Relaxed structures: GaTe

In GaTe, a fraction x of the Ga atoms was replaced by Al. Every composition used one cell of 8 atoms with 4 of these sites, and the atoms and the lattice relaxed.

AlGa3Te4 (Pm-3m), relaxed in PBEsol (GPAW):
{"group": "Pm-3m", "cell": {"a": 5.787}, "sites": [["Al", "1a", 0, 0, 0], ["Ga", "3c", 0, 0.5, 0.5], ["Te", "1b", 0.5, 0.5, 0.5], ["Te", "3d", 0, 0, 0.5]]}

AlGa3Te4 (Pm-3m), relaxed in HSE06 (our DFT code):
{"group": "Pm-3m", "cell": {"a": 5.838}, "sites": [["Al", "1a", 0, 0, 0], ["Ga", "3c", 0, 0.5, 0.5], ["Te", "1b", 0.5, 0.5, 0.5], ["Te", "3d", 0, 0, 0.5]]}

AlGa3Te4 (Pm-3m), relaxed in HISS (our DFT code):
{"group": "Pm-3m", "cell": {"a": 5.821}, "sites": [["Al", "1a", 0, 0, 0], ["Ga", "3c", 0, 0.5, 0.5], ["Te", "1b", 0.5, 0.5, 0.5], ["Te", "3d", 0, 0, 0.5]]}

AlGa3Te4 (Pm-3m), relaxed in LDA (CP2K):
{"group": "Pm-3m", "cell": {"a": 5.771}, "sites": [["Al", "1a", 0, 0, 0], ["Ga", "3c", 0, 0.5, 0.5], ["Te", "1b", 0.5, 0.5, 0.5], ["Te", "3d", 0, 0, 0.5]]}

AlGaTe2 (P4/mmm), relaxed in r2SCAN (our DFT code):
{"group": "P4/mmm", "cell": {"a": 4.131, "c": 5.854}, "sites": [["Al", "1a", 0, 0, 0], ["Ga", "1d", 0.5, 0.5, 0.5], ["Te", "1b", 0, 0, 0.5], ["Te", "1c", 0.5, 0.5, 0]]}

AlGaTe2 (P4/mmm), relaxed in PBEsol (GPAW):
{"group": "P4/mmm", "cell": {"a": 4.089, "c": 5.791}, "sites": [["Al", "1a", 0, 0, 0], ["Ga", "1d", 0.5, 0.5, 0.5], ["Te", "1b", 0, 0, 0.5], ["Te", "1c", 0.5, 0.5, 0]]}

AlGaTe2 (P4/mmm), relaxed in AM05 (VASP):
{"group": "P4/mmm", "cell": {"a": 4.091, "c": 5.798}, "sites": [["Al", "1a", 0, 0, 0], ["Ga", "1d", 0.5, 0.5, 0.5], ["Te", "1b", 0, 0, 0.5], ["Te", "1c", 0.5, 0.5, 0]]}

AlGaTe2 (P4/mmm), relaxed in OFR2 (VASP):
{"group": "P4/mmm", "cell": {"a": 4.095, "c": 5.798}, "sites": [["Al", "1a", 0, 0, 0], ["Ga", "1d", 0.5, 0.5, 0.5], ["Te", "1b", 0, 0, 0.5], ["Te", "1c", 0.5, 0.5, 0]]}

AlGaTe2 (P4/mmm), relaxed in MS2 (GPAW):
{"group": "P4/mmm", "cell": {"a": 4.082, "c": 5.76}, "sites": [["Al", "1a", 0, 0, 0], ["Ga", "1d", 0.5, 0.5, 0.5], ["Te", "1b", 0, 0, 0.5], ["Te", "1c", 0.5, 0.5, 0]]}

AlGaTe2 (P4/mmm), relaxed in HSE06 (our DFT code):
{"group": "P4/mmm", "cell": {"a": 4.139, "c": 5.782}, "sites": [["Al", "1a", 0, 0, 0], ["Ga", "1d", 0.5, 0.5, 0.5], ["Te", "1b", 0, 0, 0.5], ["Te", "1c", 0.5, 0.5, 0]]}

AlGaTe2 (P4/mmm), relaxed in HISS (our DFT code):
{"group": "P4/mmm", "cell": {"a": 4.131, "c": 5.765}, "sites": [["Al", "1a", 0, 0, 0], ["Ga", "1d", 0.5, 0.5, 0.5], ["Te", "1b", 0, 0, 0.5], ["Te", "1c", 0.5, 0.5, 0]]}

AlGaTe2 (P4/mmm), relaxed in LDA (CP2K):
{"group": "P4/mmm", "cell": {"a": 4.081, "c": 5.763}, "sites": [["Al", "1a", 0, 0, 0], ["Ga", "1d", 0.5, 0.5, 0.5], ["Te", "1b", 0, 0, 0.5], ["Te", "1c", 0.5, 0.5, 0]]}

Al3GaTe4 (Pm-3m), relaxed in PBEsol (GPAW):
{"group": "Pm-3m", "cell": {"a": 5.784}, "sites": [["Al", "3d", 0, 0, 0.5], ["Ga", "1b", 0.5, 0.5, 0.5], ["Te", "1a", 0, 0, 0], ["Te", "3c", 0, 0.5, 0.5]]}

Al3GaTe4 (Pm-3m), relaxed in HSE06 (our DFT code):
{"group": "Pm-3m", "cell": {"a": 5.818}, "sites": [["Al", "3d", 0, 0, 0.5], ["Ga", "1b", 0.5, 0.5, 0.5], ["Te", "1a", 0, 0, 0], ["Te", "3c", 0, 0.5, 0.5]]}

Al3GaTe4 (Pm-3m), relaxed in HISS (our DFT code):
{"group": "Pm-3m", "cell": {"a": 5.808}, "sites": [["Al", "3d", 0, 0, 0.5], ["Ga", "1b", 0.5, 0.5, 0.5], ["Te", "1a", 0, 0, 0], ["Te", "3c", 0, 0.5, 0.5]]}

Al3GaTe4 (Pm-3m), relaxed in LDA (CP2K):
{"group": "Pm-3m", "cell": {"a": 5.765}, "sites": [["Al", "3d", 0, 0, 0.5], ["Ga", "1b", 0.5, 0.5, 0.5], ["Te", "1a", 0, 0, 0], ["Te", "3c", 0, 0.5, 0.5]]}

AlTe (Fm-3m), relaxed in HISS (our DFT code):
{"group": "Fm-3m", "cell": {"a": 5.802}, "sites": [["Al", "4a", 0, 0, 0], ["Te", "4b", 0, 0, 0.5]]}

AlTe (Fm-3m), relaxed in LDA (CP2K):
{"group": "Fm-3m", "cell": {"a": 5.763}, "sites": [["Al", "4a", 0, 0, 0], ["Te", "4b", 0, 0, 0.5]]}
